Relaxed structures from a DFT study of these cases:
- the reaction Hf(dmae)* + Cl* + Hdmae(g) → Hf(dmae)2* + HCl(g) (dmae = 2-dimethylaminoethoxide) at a top Hf atom (originally bonded to 4 O and 3 Cl) on chlorinated monoclinic HfO2(-111), with 9.2 Cl per nm²
- the reaction Hf(dmae)2* + 2 Cl* → Hf vacancy + HfCl2(dmae)2(g) (dmae = 2-dimethylaminoethoxide) at a top Hf atom (originally bonded to 4 O and 3 Cl) on chlorinated monoclinic HfO2(-111), with 9.2 Cl per nm²
- the reaction Hf* + 4 Cl* → Hf vacancy + HfCl4(g) at a top Hf atom (originally bonded to 4 O and 3 Cl) on chlorinated monoclinic HfO2(-111), with 9.2 Cl per nm²
- the reaction Hf* + 4 Cl* + 2 Hdmae(g) → Hf vacancy + HfCl2(dmae)2(g) + 2 HCl(g) (dmae = 2-dimethylaminoethoxide) at a top Hf atom (originally bonded to 4 O and 3 Cl) on chlorinated monoclinic HfO2(-111), with 9.2 Cl per nm²
- a top Hf atom (originally bonded to 4 O and 3 Cl) carrying 1 dmae (the surface has 1 Cl fewer; dmae = 2-dimethylaminoethoxide) on chlorinated monoclinic HfO2(-111), with 9.2 Cl per nm²
- a top Hf atom (originally bonded to 4 O and 3 Cl) carrying 2 dmae (the surface has 2 Cl fewer; dmae = 2-dimethylaminoethoxide) on chlorinated monoclinic HfO2(-111), with 9.2 Cl per nm²

They can include metastable forms and reference structures, such as a clean host or a free molecule. Learned potentials proposed many of the starting structures, and made any amorphous part.

A slab (C8Cl22H20Hf36N2O62), relaxed in r2SCAN+rVV10 with the first 42 atoms held:
150
Lattice="11.8704 0 0 -4.9449 11.0328 0 0 0 30" pbc="T T F"
Cl 4.511 2.11 6
Cl -1.092 5.788 6.001
Cl 5.171 9.465 6
Cl -0.351 2.509 6.469
Cl 5.913 6.187 6.468
Cl 0.31 9.863 6.469
Cl 7.944 3.608 6.684
Cl 2.34 7.286 6.684
Cl -3.265 10.963 6.684
Cl 7.888 0.628 6.99
Cl 2.283 4.305 6.99
Cl -3.322 7.982 6.99
O 10.39 0.469 8.192
Hf 9.594 2.335 8.177
O 4.785 4.146 8.191
Hf 3.989 6.012 8.177
O -0.821 7.824 8.192
Hf -1.616 9.69 8.177
Hf 3.752 2.41 8.281
Hf -1.853 6.087 8.281
Hf 4.413 9.765 8.281
O 4.139 0.48 8.472
O -1.466 4.158 8.473
O 4.799 7.835 8.473
Hf 6.124 0.074 8.667
Hf 0.519 3.752 8.666
Hf 6.784 7.429 8.666
O 1.78 2.051 8.759
O 8.045 5.729 8.76
O 2.44 9.406 8.759
Hf 0.452 0.42 8.874
Hf 6.717 4.098 8.874
Hf 1.112 7.775 8.874
O 5.896 2.092 9.122
O 0.29 5.77 9.121
O 6.556 9.447 9.121
O -0.585 2.196 9.509
O 5.681 5.873 9.509
O 0.076 9.551 9.509
O 8.383 2.891 9.671
O 2.777 6.569 9.671
O -2.828 10.246 9.671
O 3.77 2.909 10.354
O -1.874 6.594 10.416
O 4.45 10.291 10.421
O 6.629 0.188 10.735
O 0.996 3.863 10.728
O 7.283 7.553 10.769
O 0.23 0.268 10.996
O 6.491 3.97 10.968
O 0.886 7.653 10.992
Hf 5.478 1.998 11.228
Hf -0.201 5.714 11.285
Hf 6.092 9.379 11.327
O 4.848 7.762 11.411
O 4.208 0.403 11.488
O -1.423 4.084 11.503
Hf -0.272 2.288 11.595
Hf 5.993 5.968 11.562
Hf 0.39 9.651 11.636
Hf 8.503 3.493 11.736
Hf 2.922 7.188 11.701
Hf -2.674 10.807 11.675
O 4.055 5.368 11.821
O -1.555 9.038 11.83
O 9.679 1.696 11.88
Hf 2.791 3.769 11.897
Hf 8.415 0.091 11.993
Hf -2.794 7.399 12.053
O 1.781 1.811 12.269
O 2.449 9.215 12.272
O 7.94 5.513 12.38
O 7.229 1.942 12.473
O 1.597 5.596 12.458
O -3.958 9.272 12.588
O 4.506 2.855 12.79
O -1.105 6.54 12.92
O 5.162 10.156 12.983
O -0.125 2.778 13.585
O 0.496 10.045 13.652
O 3.071 7.286 13.768
O -2.332 10.994 13.8
O 8.833 3.58 13.856
O 2.526 3.734 14.01
Cl 5.744 6.648 13.954
O 8.049 0.049 14.109
O -3.214 7.315 14.232
Hf 1.525 1.705 14.391
Hf 2.2 9.027 14.418
Hf 1.939 5.721 14.515
O 6.456 3.806 14.626
O 0.223 0.143 14.664
Hf 7.61 2.005 14.697
Hf 4.538 3.145 14.738
Hf 7.804 5.369 14.664
Hf -3.446 9.369 14.662
O 5.649 1.392 14.888
O 0.121 5.114 14.949
O 0.92 7.505 14.946
Hf -1.26 3.545 15.036
O -1.483 8.94 14.964
Hf 5.113 10.74 15.028
Hf -1.079 6.922 15.092
Hf -0.695 10.904 15.113
O 9.719 1.668 15.215
O 3.28 1.724 15.449
O -2.262 5.229 15.526
O 3.663 9.328 15.805
Cl 6.506 8.731 16.024
Cl 3.715 5.086 16.234
Cl 0.548 2.698 16.593
Cl 0.956 9.916 16.723
Cl 7.063 5.751 16.922
Cl -2.613 10.506 16.928
Cl 7.58 2.265 17.116
O 4.989 10.872 17.275
Cl -1.004 7.111 17.5
Hf 3.46 9.617 17.866
H -0.051 0.205 18.002
C 10.782 0.442 18.248
H 10.661 1.526 18.217
Cl 2.973 7.373 18.45
H 6.828 9.055 18.505
H 5.751 0.828 18.873
H 5.93 7.668 19.137
O 2.463 10.675 19.086
C 6.249 8.688 19.347
H 0.105 9.523 19.313
C 6.254 0.221 19.635
N 5.06 9.543 19.576
C 5.452 10.974 19.633
H 9.533 0.491 20.005
C 0.357 10.185 20.144
H 6.88 8.697 20.241
H 11.23 0.077 20.334
H 0.347 7.568 20.336
H 6.559 0.903 20.438
H -0.586 10.675 20.46
H 4.254 8.079 20.848
C 4.456 9.148 20.87
H 3.513 9.669 21.019
N 0.931 9.375 21.207
C 0.274 8.082 21.294
H -0.795 8.169 21.561
H 5.158 9.37 21.68
H 0.765 7.473 22.055
H 1.426 11.011 22.427
C 0.9 10.057 22.486
H -0.132 10.258 22.83
H 1.396 9.445 23.241

A molecule (C8Cl2H20HfN2O2), relaxed in r2SCAN+rVV10:
35
C8Cl2H20HfN2O2
Hf -0.459 -0.331 -1.267
Cl -0.713 0.387 -3.523
Cl 1.61 -1.602 -1.448
O -1.845 -1.692 -1.28
C -2.16 -2.687 -0.353
C -0.998 -2.822 0.618
N -0.523 -1.479 1.024
C -1.539 -0.819 1.863
C 0.704 -1.644 1.817
H -2.324 -3.647 -0.857
H -3.092 -2.433 0.168
H -0.163 -3.311 0.114
H -1.273 -3.415 1.502
H -2.445 -0.641 1.291
H -1.16 0.147 2.191
H -1.768 -1.436 2.742
H 0.513 -2.271 2.698
H 1.475 -2.102 1.202
H 1.054 -0.671 2.16
O -1.351 1.131 -0.303
C -0.915 2.439 -0.074
C 0.288 2.72 -0.961
N 1.183 1.545 -0.952
C 2.204 1.69 -2.002
C 1.855 1.419 0.347
H -1.712 3.154 -0.307
H -0.668 2.575 0.989
H 0.828 3.626 -0.649
H -0.049 2.851 -1.99
H 2.81 2.588 -1.825
H 1.714 1.764 -2.971
H 2.846 0.812 -1.999
H 2.482 0.529 0.338
H 2.477 2.3 0.553
H 1.115 1.325 1.142

A molecule (C8Cl2H20HfN2O2), relaxed in r2SCAN+rVV10:
35
C8Cl2H20HfN2O2
Hf 0.066 0.456 -0.39
Cl 1.103 2.013 -1.96
Cl -1.957 0.297 -1.743
O 1.131 1.306 1.03
C 0.699 1.77 2.27
C -0.694 1.211 2.516
N -1.468 1.269 1.251
C -1.769 2.665 0.877
C -2.725 0.523 1.433
H 1.37 1.44 3.072
H 0.697 2.869 2.287
H -0.619 0.155 2.78
H -1.229 1.742 3.315
H -0.844 3.21 0.69
H -2.365 2.662 -0.034
H -2.326 3.167 1.677
H -2.488 -0.521 1.63
H -3.292 0.939 2.275
H -3.316 0.585 0.524
O -0.069 -1.282 0.55
C 0.335 -2.54 0.106
C 0.561 -2.456 -1.394
N 1.225 -1.17 -1.716
C 2.615 -1.152 -1.219
C 1.228 -0.995 -3.181
H 1.248 -2.855 0.63
H -0.431 -3.297 0.315
H 1.154 -3.297 -1.778
H -0.402 -2.441 -1.907
H 2.627 -1.255 -0.134
H 3.069 -0.2 -1.487
H 3.194 -1.971 -1.663
H 1.748 -0.076 -3.433
H 0.2 -0.923 -3.532
H 1.723 -1.85 -3.657
